Relaxed point defects in BaThS3 (Pnma)

Each is one defect in a periodic cell, named by the atoms that it adds and removes. Nearby atoms may have rearranged, and its site needn't be the most stable one. Unless it was free, the lattice is the bulk crystal's, which may come from another functional.

One S vacancy (Ba12S35Th12, charge +2), loosely relaxed in r2SCAN:
59
Lattice="-7.6997 0 7.3579 0 -10.5862 7.3579 7.6997 10.5862 7.3579" pbc="T T T"
Th 0.001 0.005 0.014
Ba 0.318 2.651 3.553
Ba -0.493 -2.596 3.852
S 1.609 -0.365 5.149
S -2.252 -4.736 5.894
S -2.283 -0.551 5.9
S -0.225 -7.934 6.629
S -0.256 2.64 6.64
Ba -4.362 -2.702 7.078
Th 0.036 -5.292 7.361
Th -0.025 0.012 7.412
Ba -3.375 2.646 7.439
Th -0.039 5.266 7.396
Ba 4.398 2.65 7.75
S 0.301 -2.637 8.115
S 2.286 4.758 8.841
S 2.265 -6.008 8.941
S 2.282 0.574 8.866
S -5.452 0.732 8.93
S -1.576 -10.026 9.562
S -1.562 -5.83 9.558
S -1.63 0.713 9.587
S -1.627 4.609 9.6
S 6.143 4.724 9.578
S -3.526 -2.689 10.137
S 4.181 -2.603 10.138
S 4.096 7.944 10.332
Th 3.857 -5.076 10.939
Th -3.847 -0.206 10.904
Ba 0.549 2.668 10.91
Th -3.87 -5.322 11.022
Th 3.854 0.005 11.085
Th 3.861 5.312 11.061
Ba -0.437 -2.76 11.214
S -4.086 -7.936 11.747
S 3.655 2.646 11.752
S 1.603 -4.942 12.51
S -6.107 -4.652 12.517
S 1.57 -0.64 12.499
S 1.534 5.839 12.486
S 1.573 10.048 12.531
S -2.295 -4.72 13.231
S -2.317 -0.453 13.152
S -2.341 5.799 13.2
S 5.419 -0.618 13.261
S -0.306 2.652 13.959
Ba -4.335 -2.541 14.465
Ba 3.345 -2.68 14.633
Th 0.006 0.009 14.69
Th -0.013 5.302 14.716
Ba 4.355 2.651 14.861
S 0.19 -2.658 15.393
S 0.273 7.946 15.478
S 2.286 0.545 16.167
S 2.275 4.706 16.169
S -1.551 0.547 16.929
Ba 0.486 2.628 18.25
Th 3.844 0.002 18.388
Ba -0.418 -2.586 18.525

One S vacancy (Ba12S35Th12), loosely relaxed in r2SCAN:
59
Lattice="-7.6997 0 7.3579 0 -10.5862 7.3579 7.6997 10.5862 7.3579" pbc="T T T"
Ba 0.577 2.66 3.551
Ba -0.502 -2.616 3.83
S 1.556 -0.473 5.127
S -2.301 -4.72 5.891
S -2.3 -0.577 5.903
S -0.242 -7.937 6.603
S -0.277 2.651 6.604
Ba -4.366 -2.65 7.207
Th 0 -5.288 7.35
Th -0.008 0.019 7.367
Ba 4.332 2.637 7.411
Th -0.005 5.284 7.36
Ba -3.359 2.648 7.541
S 0.244 -2.635 8.089
S 2.308 -5.841 8.794
S -5.399 0.565 8.806
S 2.302 0.58 8.815
S 2.307 4.713 8.803
S -1.53 -9.999 9.593
S -1.525 -5.863 9.592
S -1.543 0.586 9.593
S -1.54 4.715 9.592
S 6.139 4.697 9.562
S 4.08 -2.694 10.293
S -3.598 -2.592 10.291
S 4.099 7.94 10.289
Ba 0.5 2.65 10.906
Th -3.843 -10.574 11.04
Th -3.841 -5.27 11.035
Th 3.849 -0.016 11.034
Th -3.858 0.064 11.027
Th -3.851 5.23 11.024
Th 3.85 5.284 11.031
Ba -0.494 -2.659 11.175
S -4.092 -7.921 11.788
S 3.603 2.635 11.796
S 1.554 -4.817 12.478
S -6.149 -4.697 12.484
S 1.55 -0.593 12.494
S 1.538 5.857 12.484
S 1.548 10.019 12.491
S -2.294 -4.689 13.255
S 5.4 -0.59 13.252
S -2.32 -0.496 13.251
S -2.324 5.796 13.251
S -0.233 2.642 13.978
Ba 3.353 -2.67 14.569
Ba -4.358 -2.62 14.569
Th 0.006 0 14.716
Th 7.695 0.002 14.716
Th 0 5.287 14.718
Ba 4.365 2.656 14.874
S 0.251 -2.651 15.45
S 0.229 7.935 15.459
S 2.309 0.568 16.171
S 2.306 4.735 16.171
S -1.552 0.568 16.927
Ba 0.508 2.644 18.241
Ba -0.505 -2.648 18.535

One S vacancy (Ba12S35Th12, charge +1, atomic moments summing to 0.3 μB), loosely relaxed in r2SCAN:
59
Lattice="-7.6997 0 7.3579 0 -10.5862 7.3579 7.6997 10.5862 7.3579" pbc="T T T"
Ba 0.484 2.657 3.544
Ba -0.493 -2.601 3.839
S 1.57 -0.428 5.137
S -2.282 -4.721 5.893
S -2.299 -0.561 5.907
S -0.24 -7.933 6.615
S -0.26 2.646 6.609
Ba -4.365 -2.672 7.163
Th -0.007 -10.581 7.361
Th 0.011 -5.287 7.352
Th -0.014 0.016 7.385
Th -0.019 5.274 7.376
Ba -3.36 2.645 7.46
Ba 4.366 2.644 7.532
S 0.269 -2.634 8.104
S 2.289 -5.928 8.848
S -5.417 0.642 8.848
S 2.301 0.579 8.833
S 2.3 4.724 8.818
S -1.543 -10.007 9.587
S -1.536 -5.835 9.587
S -1.576 0.66 9.588
S -1.575 4.651 9.589
S 6.133 4.69 9.559
S 4.103 -2.681 10.259
S -3.586 -2.607 10.257
S 4.105 7.939 10.3
Ba 0.536 2.658 10.91
Th -3.849 -10.584 11.033
Th -3.854 -5.285 11.033
Th -3.85 -0.028 10.982
Th 3.857 5.293 11.041
Th 3.852 -0.006 11.055
Ba -0.472 -2.703 11.193
S -4.094 -7.925 11.752
S 3.628 2.636 11.788
S 1.563 -4.869 12.487
S -6.129 -4.67 12.505
S 1.555 -0.612 12.491
S 1.538 5.852 12.483
S 1.557 10.027 12.508
S -2.32 -0.468 13.221
S -2.332 5.78 13.237
S -2.3 -4.705 13.252
S 5.406 -0.604 13.256
S -0.248 2.645 13.973
Ba -4.344 -2.581 14.531
Ba 3.349 -2.681 14.588
Th 0.011 0.001 14.705
Th -0.002 5.293 14.717
Ba 4.358 2.658 14.879
S 0.225 -2.657 15.431
S 0.243 7.942 15.464
S 2.3 0.558 16.17
S 2.297 4.736 16.173
S -1.561 0.559 16.92
Ba 0.495 2.632 18.242
Th -3.849 -5.259 18.349
Ba -0.476 -2.625 18.536
